Relaxed crystal structures

AgSnSbTe3 (Imm2), relaxed in r2SCAN+rVV10:
{"group": "Imm2", "cell": {"a": 4.365, "b": 6.119, "c": 13.034}, "sites": [["Ag", "2a", 0, 0, 0], ["Sn", "2a", 0, 0, 0.3327], ["Sb", "2a", 0, 0, 0.673], ["Te", "2b", 0, 0.5, 0.0115], ["Te", "2b", 0, 0.5, 0.3439], ["Te", "2b", 0, 0.5, 0.667]]}

Tl2SnSb2Se6 (P-3), relaxed in r2SCAN+rVV10:
{"group": "P-3", "cell": {"a": 7.165, "c": 7.369}, "sites": [["Tl", "2d", "1/3", "2/3", 0.4165], ["Sn", "1a", 0, 0, 0], ["Sb", "2d", "1/3", "2/3", 0.954], ["Se", "6g", 0.0837, 0.3256, 0.7664]]}

Tl3SnSbSe4 (Cm), relaxed in r2SCAN+rVV10:
{"group": "Cm", "cell": {"a": 14.976, "b": 4.216, "c": 9.769, "beta": 116.48}, "sites": [["Tl", "2a", 0.9, 0.5, 0.1], ["Tl", "2a", 0.5046, 0.5, 0.5138], ["Tl", "2a", 0.0967, 0.5, 0.9396], ["Sb", "2a", 0.7271, 0.5, 0.3422], ["Sn", "2a", 0.2957, 0.5, 0.7424], ["Se", "2a", 0.8008, 0, 0.214], ["Se", "2a", 0.6461, 0, 0.4515], ["Se", "2a", 0.3793, 0, 0.6079], ["Se", "2a", 0.1926, 0, 0.8243]]}

Tl2SnSb2Te6 (P-3), relaxed in r2SCAN+rVV10:
{"group": "P-3", "cell": {"a": 7.681, "c": 7.645}, "sites": [["Tl", "2d", "1/3", "2/3", 0.418], ["Sn", "1a", 0, 0, 0], ["Sb", "2d", "1/3", "2/3", 0.9573], ["Te", "6g", 0.0707, 0.3261, 0.7579]]}

TlSnSbSe3 (P63), relaxed in r2SCAN+rVV10:
{"group": "P6_3", "cell": {"a": 7.375, "c": 7.829}, "sites": [["Tl", "2b", "1/3", "2/3", 0.919], ["Sn", "2a", 0, 0, 0.4563], ["Sb", "2b", "1/3", "2/3", 0.4309], ["Se", "6c", 0.0773, 0.3399, 0.2523]]}

TlSnSbSe3 (P63), relaxed in r2SCAN:
{"group": "P6_3", "cell": {"a": 7.401, "c": 8.105}, "sites": [["Tl", "2b", "1/3", "2/3", 0.919], ["Sn", "2a", 0, 0, 0.4439], ["Sb", "2b", "1/3", "2/3", 0.4179], ["Se", "6c", 0.0743, 0.3398, 0.2486]]}

TlSnSbSe3 (C2/m), relaxed in r2SCAN+rVV10:
{"group": "C2/m", "cell": {"a": 14.517, "b": 4.165, "c": 13.278, "beta": 124.76}, "sites": [["Tl", "4i", 0.3898, 0, 0.0133], ["Sb", "4i", 0.3605, 0, 0.3198], ["Sn", "4i", 0.3731, 0, 0.6572], ["Se", "4i", 0.8617, 0, 0.1799], ["Se", "4i", 0.8536, 0, 0.4793], ["Se", "4i", 0.8569, 0, 0.8039]]}

TlSnSbSe3 (P3m1), relaxed in r2SCAN+rVV10:
{"group": "P3m1", "cell": {"a": 4.175, "c": 11.07}, "sites": [["Tl", "1a", 0, 0, 0], ["Se", "1b", "1/3", "2/3", 0.1965], ["Sn", "1c", "2/3", "1/3", 0.3347], ["Se", "1a", 0, 0, 0.5168], ["Sb", "1b", "1/3", "2/3", 0.6623], ["Se", "1c", "2/3", "1/3", 0.808]]}

TlSnSbSe3 (P-1), relaxed in r2SCAN+rVV10:
{"group": "P-1", "cell": {"a": 7.499, "b": 4.214, "c": 13.215, "alpha": 90.1, "beta": 123.49, "gamma": 75.19}, "sites": [["Tl", "2i", 0.7793, 0.6348, 0.0134], ["Sb", "2i", 0.7237, 0.7034, 0.3216], ["Sn", "2i", 0.7508, 0.6674, 0.6591], ["Se", "2i", 0.7249, 0.1547, 0.1798], ["Se", "2i", 0.7067, 0.1505, 0.4799], ["Se", "2i", 0.7113, 0.1489, 0.8035]]}
